Relaxed structures from a DFT study of an ordered alloy with Sc on 1 of 6 Ga sites in GaN (P63mc); wurtzite structure, neutral Ga5ScN6 cell of symmetry P31m, in tension along [0001]

They can include metastable forms, forms that only their symmetry keeps from distorting, and reference structures, such as a clean host or a free molecule. Many lattices were held, and may come from another functional.

The crystal with its guest (Ga5ScN6), relaxed in r2SCAN with the lattice free:
{"group": "P31m", "cell": {"a": 5.622, "c": 5.209}, "sites": [["Ga", "2b", "1/3", "2/3", 0.0014], ["Ga", "3c", 0, 0.3396, 0.4995], ["N", "1a", 0, 0, 0.6014], ["N", "2b", "1/3", "2/3", 0.6247], ["N", "3c", 0, 0.3532, 0.1256], ["Sc", "1a", 0, 0, 0.0093]]}

The crystal with its guest (Ga5ScN6), relaxed in r2SCAN with its tensile strain held at 1% and its other strains free:
{"group": "P31m", "cell": {"a": 5.609, "c": 5.262}, "sites": [["Ga", "2b", "1/3", "2/3", 0.0007], ["Ga", "3c", 0, 0.3395, 0.4985], ["N", "1a", 0, 0, 0.602], ["N", "2b", "1/3", "2/3", 0.6259], ["N", "3c", 0, 0.3527, 0.1269], ["Sc", "1a", 0, 0, 0.0067]]}

The crystal with its guest (Ga5ScN6), relaxed in r2SCAN with its tensile strain held at 2.5% and its other strains free:
{"group": "P31m", "cell": {"a": 5.59, "c": 5.34}, "sites": [["Ga", "2b", "1/3", "2/3", 0.0001], ["Ga", "3c", 0, 0.3392, 0.4972], ["N", "1a", 0, 0, 0.6026], ["N", "2b", "1/3", "2/3", 0.6275], ["N", "3c", 0, 0.3519, 0.1286], ["Sc", "1a", 0, 0, 0.0029]]}

The crystal with its guest (Ga5ScN6), relaxed in r2SCAN with its tensile strain held at 5% and its other strains free:
{"group": "P31m", "cell": {"a": 5.561, "c": 5.47}, "sites": [["Ga", "2b", "1/3", "2/3", 0.9994], ["Ga", "3c", 0, 0.3387, 0.4958], ["N", "1a", 0, 0, 0.6032], ["N", "2b", "1/3", "2/3", 0.6291], ["N", "3c", 0, 0.3504, 0.131], ["Sc", "1a", 0, 0, 0.9975]]}

The crystal with its guest (Ga5ScN6), relaxed in r2SCAN with its tensile strain held at 7.5% and its other strains free:
{"group": "P31m", "cell": {"a": 5.539, "c": 5.6}, "sites": [["Ga", "2b", "1/3", "2/3", 0.9999], ["Ga", "3c", 0, 0.3382, 0.4948], ["N", "1a", 0, 0, 0.6027], ["N", "2b", "1/3", "2/3", 0.6302], ["N", "3c", 0, 0.3487, 0.1325], ["Sc", "1a", 0, 0, 0.9931]]}

The crystal with its guest (Ga5ScN6), relaxed in r2SCAN with its tensile strain held at 10% and its other strains free:
{"group": "P31m", "cell": {"a": 5.52, "c": 5.73}, "sites": [["Ga", "2b", "1/3", "2/3", 0.0013], ["Ga", "3c", 0, 0.3377, 0.4947], ["N", "1a", 0, 0, 0.6022], ["N", "2b", "1/3", "2/3", 0.6297], ["N", "3c", 0, 0.3468, 0.1334], ["Sc", "1a", 0, 0, 0.9894]]}

The crystal with its guest (Ga5ScN6), relaxed in r2SCAN with its tensile strain held at 12.5% and its other strains free:
{"group": "P31m", "cell": {"a": 5.508, "c": 5.861}, "sites": [["Ga", "2b", "1/3", "2/3", 0.0059], ["Ga", "3c", 0, 0.3374, 0.4955], ["N", "1a", 0, 0, 0.6007], ["N", "2b", "1/3", "2/3", 0.6274], ["N", "3c", 0, 0.3446, 0.1329], ["Sc", "1a", 0, 0, 0.9856]]}

The crystal with its guest (Ga5ScN6), relaxed in r2SCAN with its tensile strain held at 16.25% and its other strains free:
{"group": "P31m", "cell": {"a": 5.514, "c": 6.056}, "sites": [["Ga", "2b", "1/3", "2/3", 0.0299], ["Ga", "3c", 0, 0.3362, 0.499], ["N", "1a", 0, 0, 0.5997], ["N", "2b", "1/3", "2/3", 0.6088], ["N", "3c", 0, 0.3385, 0.1295], ["Sc", "1a", 0, 0, 0.9757]]}

The crystal with its guest (Ga5ScN6), relaxed in r2SCAN with its tensile strain held at 15.62% and its other strains free:
{"group": "P31m", "cell": {"a": 5.506, "c": 6.023}, "sites": [["Ga", "2b", "1/3", "2/3", 0.0194], ["Ga", "3c", 0, 0.3367, 0.4979], ["N", "1a", 0, 0, 0.5998], ["N", "2b", "1/3", "2/3", 0.617], ["N", "3c", 0, 0.3407, 0.1307], ["Sc", "1a", 0, 0, 0.9795]]}

The crystal with its guest (Ga5ScN6), relaxed in r2SCAN with its tensile strain held at 15.31% and its other strains free:
{"group": "P31m", "cell": {"a": 5.505, "c": 6.007}, "sites": [["Ga", "2b", "1/3", "2/3", 0.0174], ["Ga", "3c", 0, 0.3368, 0.4975], ["N", "1a", 0, 0, 0.5999], ["N", "2b", "1/3", "2/3", 0.6186], ["N", "3c", 0, 0.3412, 0.1311], ["Sc", "1a", 0, 0, 0.9802]]}

The crystal with its guest (Ga5ScN6), relaxed in r2SCAN with its tensile strain held at 15% and its other strains free:
{"group": "P31m", "cell": {"a": 5.505, "c": 5.991}, "sites": [["Ga", "2b", "1/3", "2/3", 0.0164], ["Ga", "3c", 0, 0.3367, 0.4969], ["N", "1a", 0, 0, 0.6003], ["N", "2b", "1/3", "2/3", 0.6192], ["N", "3c", 0, 0.3414, 0.1317], ["Sc", "1a", 0, 0, 0.9806]]}

The crystal with its guest (Ga5ScN6), relaxed in r2SCAN with its tensile strain held at 14.52% and its other strains free:
{"group": "P31m", "cell": {"a": 5.504, "c": 5.966}, "sites": [["Ga", "2b", "1/3", "2/3", 0.0134], ["Ga", "3c", 0, 0.3369, 0.4966], ["N", "1a", 0, 0, 0.6003], ["N", "2b", "1/3", "2/3", 0.6215], ["N", "3c", 0, 0.3422, 0.1321], ["Sc", "1a", 0, 0, 0.9818]]}

The crystal with its guest (Ga5ScN6), relaxed in r2SCAN with its tensile strain held at 13.93% and its other strains free:
{"group": "P31m", "cell": {"a": 5.505, "c": 5.935}, "sites": [["Ga", "2b", "1/3", "2/3", 0.0106], ["Ga", "3c", 0, 0.3371, 0.4963], ["N", "1a", 0, 0, 0.6007], ["N", "2b", "1/3", "2/3", 0.6235], ["N", "3c", 0, 0.3431, 0.1323], ["Sc", "1a", 0, 0, 0.9831]]}

The crystal with its guest (Ga5ScN6), relaxed in PBEsol with the lattice free:
{"group": "P31m", "cell": {"a": 5.615, "c": 5.203}, "sites": [["Ga", "2b", "1/3", "2/3", 0.9987], ["Ga", "3c", 0, 0.6608, 0.5004], ["N", "1a", 0, 0, 0.3972], ["N", "2b", "1/3", "2/3", 0.3755], ["N", "3c", 0, 0.6478, 0.8747], ["Sc", "1a", 0, 0, 0.9911]]}

The crystal with its guest (Ga5ScN6), relaxed in PBEsol with its tensile strain held at 1% and its other strains free:
{"group": "P31m", "cell": {"a": 5.601, "c": 5.255}, "sites": [["Ga", "2b", "1/3", "2/3", 0.0006], ["Ga", "3c", 0, 0.3391, 0.4986], ["N", "1a", 0, 0, 0.6034], ["N", "2b", "1/3", "2/3", 0.6258], ["N", "3c", 0, 0.3517, 0.1267], ["Sc", "1a", 0, 0, 0.006]]}

The crystal with its guest (Ga5ScN6), relaxed in PBEsol with its tensile strain held at 2.5% and its other strains free:
{"group": "P31m", "cell": {"a": 5.582, "c": 5.333}, "sites": [["Ga", "2b", "1/3", "2/3", 0.9997], ["Ga", "3c", 0, 0.3389, 0.4974], ["N", "1a", 0, 0, 0.6041], ["N", "2b", "1/3", "2/3", 0.6272], ["N", "3c", 0, 0.3509, 0.1285], ["Sc", "1a", 0, 0, 0.0025]]}

The crystal with its guest (Ga5ScN6), relaxed in PBEsol with its tensile strain held at 5% and its other strains free:
{"group": "P31m", "cell": {"a": 5.553, "c": 5.463}, "sites": [["Ga", "2b", "1/3", "2/3", 0.999], ["Ga", "3c", 0, 0.3385, 0.4957], ["N", "1a", 0, 0, 0.6045], ["N", "2b", "1/3", "2/3", 0.6294], ["N", "3c", 0, 0.3493, 0.1309], ["Sc", "1a", 0, 0, 0.997]]}

The crystal with its guest (Ga5ScN6), relaxed in PBEsol with its tensile strain held at 7.5% and its other strains free:
{"group": "P31m", "cell": {"a": 5.528, "c": 5.593}, "sites": [["Ga", "2b", "1/3", "2/3", 0.999], ["Ga", "3c", 0, 0.338, 0.4945], ["N", "1a", 0, 0, 0.6046], ["N", "2b", "1/3", "2/3", 0.6307], ["N", "3c", 0, 0.3475, 0.1327], ["Sc", "1a", 0, 0, 0.9927]]}

The crystal with its guest (Ga5ScN6), relaxed in PBEsol with its tensile strain held at 10% and its other strains free:
{"group": "P31m", "cell": {"a": 5.508, "c": 5.724}, "sites": [["Ga", "2b", "1/3", "2/3", 0.0004], ["Ga", "3c", 0, 0.3377, 0.4942], ["N", "1a", 0, 0, 0.6039], ["N", "2b", "1/3", "2/3", 0.6306], ["N", "3c", 0, 0.3457, 0.1336], ["Sc", "1a", 0, 0, 0.9886]]}

The crystal with its guest (Ga5ScN6), relaxed in PBEsol with its tensile strain held at 12.5% and its other strains free:
{"group": "P31m", "cell": {"a": 5.494, "c": 5.854}, "sites": [["Ga", "2b", "1/3", "2/3", 0.003], ["Ga", "3c", 0, 0.3373, 0.4946], ["N", "1a", 0, 0, 0.6026], ["N", "2b", "1/3", "2/3", 0.6294], ["N", "3c", 0, 0.3436, 0.1338], ["Sc", "1a", 0, 0, 0.9853]]}

The crystal with its guest (Ga5ScN6), relaxed in PBEsol with its tensile strain held at 17.5% and its other strains free:
{"group": "P31m", "cell": {"a": 5.614, "c": 6.114}, "sites": [["Ga", "2b", "1/3", "2/3", 0.1479], ["Ga", "3c", 0, 0.3191, 0.4866], ["N", "1a", 0, 0, 0.6079], ["N", "2b", "1/3", "2/3", 0.5034], ["N", "3c", 0, 0.323, 0.1311], ["Sc", "1a", 0, 0, 0.9743]]}

The crystal with its guest (Ga5ScN6), relaxed in PBEsol with its tensile strain held at 16.25% and its other strains free:
{"group": "P31m", "cell": {"a": 5.495, "c": 6.049}, "sites": [["Ga", "2b", "1/3", "2/3", 0.0219], ["Ga", "3c", 0, 0.3362, 0.4978], ["N", "1a", 0, 0, 0.6012], ["N", "2b", "1/3", "2/3", 0.6149], ["N", "3c", 0, 0.3382, 0.1309], ["Sc", "1a", 0, 0, 0.977]]}

The crystal with its guest (Ga5ScN6), relaxed in PBEsol with its tensile strain held at 15.62% and its other strains free:
{"group": "P31m", "cell": {"a": 5.491, "c": 6.016}, "sites": [["Ga", "2b", "1/3", "2/3", 0.0148], ["Ga", "3c", 0, 0.3367, 0.4973], ["N", "1a", 0, 0, 0.6012], ["N", "2b", "1/3", "2/3", 0.6206], ["N", "3c", 0, 0.3399, 0.1315], ["Sc", "1a", 0, 0, 0.9797]]}

The crystal with its guest (Ga5ScN6), relaxed in PBEsol with its tensile strain held at 15% and its other strains free:
{"group": "P31m", "cell": {"a": 5.49, "c": 5.984}, "sites": [["Ga", "2b", "1/3", "2/3", 0.0122], ["Ga", "3c", 0, 0.3367, 0.4964], ["N", "1a", 0, 0, 0.6016], ["N", "2b", "1/3", "2/3", 0.6225], ["N", "3c", 0, 0.3405, 0.1323], ["Sc", "1a", 0, 0, 0.9806]]}

The crystal with its guest (Ga5ScN6), relaxed in PBEsol with its tensile strain held at 14.34% and its other strains free:
{"group": "P31m", "cell": {"a": 5.491, "c": 5.949}, "sites": [["Ga", "2b", "1/3", "2/3", 0.0096], ["Ga", "3c", 0, 0.3369, 0.4958], ["N", "1a", 0, 0, 0.6018], ["N", "2b", "1/3", "2/3", 0.6245], ["N", "3c", 0, 0.3414, 0.133], ["Sc", "1a", 0, 0, 0.9818]]}

The crystal with its guest (Ga5ScN6), relaxed in RPBE with the lattice free:
{"group": "P31m", "cell": {"a": 5.716, "c": 5.305}, "sites": [["Ga", "2b", "1/3", "2/3", 0.0019], ["Ga", "3c", 0, 0.3391, 0.4993], ["N", "1a", 0, 0, 0.6039], ["N", "2b", "1/3", "2/3", 0.6249], ["N", "3c", 0, 0.3508, 0.1251], ["Sc", "1a", 0, 0, 0.0074]]}

The crystal with its guest (Ga5ScN6), relaxed in RPBE with its tensile strain held at 1% and its other strains free:
{"group": "P31m", "cell": {"a": 5.704, "c": 5.358}, "sites": [["Ga", "2b", "1/3", "2/3", 0.0013], ["Ga", "3c", 0, 0.3389, 0.4984], ["N", "1a", 0, 0, 0.6045], ["N", "2b", "1/3", "2/3", 0.6259], ["N", "3c", 0, 0.3503, 0.1263], ["Sc", "1a", 0, 0, 0.005]]}

The crystal with its guest (Ga5ScN6), relaxed in RPBE with its tensile strain held at 2.5% and its other strains free:
{"group": "P31m", "cell": {"a": 5.686, "c": 5.438}, "sites": [["Ga", "2b", "1/3", "2/3", 0.0007], ["Ga", "3c", 0, 0.3387, 0.4973], ["N", "1a", 0, 0, 0.6051], ["N", "2b", "1/3", "2/3", 0.6273], ["N", "3c", 0, 0.3495, 0.1278], ["Sc", "1a", 0, 0, 0.0017]]}

The crystal with its guest (Ga5ScN6), relaxed in RPBE with its tensile strain held at 5% and its other strains free:
{"group": "P31m", "cell": {"a": 5.659, "c": 5.571}, "sites": [["Ga", "2b", "1/3", "2/3", 0.0004], ["Ga", "3c", 0, 0.3381, 0.496], ["N", "1a", 0, 0, 0.6054], ["N", "2b", "1/3", "2/3", 0.6288], ["N", "3c", 0, 0.3479, 0.1298], ["Sc", "1a", 0, 0, 0.997]]}

The crystal with its guest (Ga5ScN6), relaxed in RPBE with its tensile strain held at 7.5% and its other strains free:
{"group": "P31m", "cell": {"a": 5.638, "c": 5.703}, "sites": [["Ga", "2b", "1/3", "2/3", 0.001], ["Ga", "3c", 0, 0.3376, 0.4954], ["N", "1a", 0, 0, 0.6051], ["N", "2b", "1/3", "2/3", 0.6293], ["N", "3c", 0, 0.3462, 0.1311], ["Sc", "1a", 0, 0, 0.9931]]}

The crystal with its guest (Ga5ScN6), relaxed in RPBE with its tensile strain held at 10% and its other strains free:
{"group": "P31m", "cell": {"a": 5.623, "c": 5.836}, "sites": [["Ga", "2b", "1/3", "2/3", 0.0036], ["Ga", "3c", 0, 0.3372, 0.4959], ["N", "1a", 0, 0, 0.6041], ["N", "2b", "1/3", "2/3", 0.628], ["N", "3c", 0, 0.3445, 0.1312], ["Sc", "1a", 0, 0, 0.9897]]}

The crystal with its guest (Ga5ScN6), relaxed in RPBE with its tensile strain held at 15% and its other strains free:
{"group": "P31m", "cell": {"a": 5.618, "c": 6.101}, "sites": [["Ga", "2b", "1/3", "2/3", 0.027], ["Ga", "3c", 0, 0.3361, 0.5004], ["N", "1a", 0, 0, 0.603], ["N", "2b", "1/3", "2/3", 0.6102], ["N", "3c", 0, 0.3383, 0.1266], ["Sc", "1a", 0, 0, 0.9793]]}

The crystal with its guest (Ga5ScN6), relaxed in RPBE with its tensile strain held at 13.75% and its other strains free:
{"group": "P31m", "cell": {"a": 5.613, "c": 6.035}, "sites": [["Ga", "2b", "1/3", "2/3", 0.0151], ["Ga", "3c", 0, 0.3366, 0.4985], ["N", "1a", 0, 0, 0.603], ["N", "2b", "1/3", "2/3", 0.6198], ["N", "3c", 0, 0.3408, 0.1287], ["Sc", "1a", 0, 0, 0.9838]]}

The crystal with its guest (Ga5ScN6), relaxed in RPBE with its tensile strain held at 12.5% and its other strains free:
{"group": "P31m", "cell": {"a": 5.614, "c": 5.968}, "sites": [["Ga", "2b", "1/3", "2/3", 0.0101], ["Ga", "3c", 0, 0.3368, 0.4972], ["N", "1a", 0, 0, 0.6035], ["N", "2b", "1/3", "2/3", 0.6233], ["N", "3c", 0, 0.3421, 0.1302], ["Sc", "1a", 0, 0, 0.9855]]}
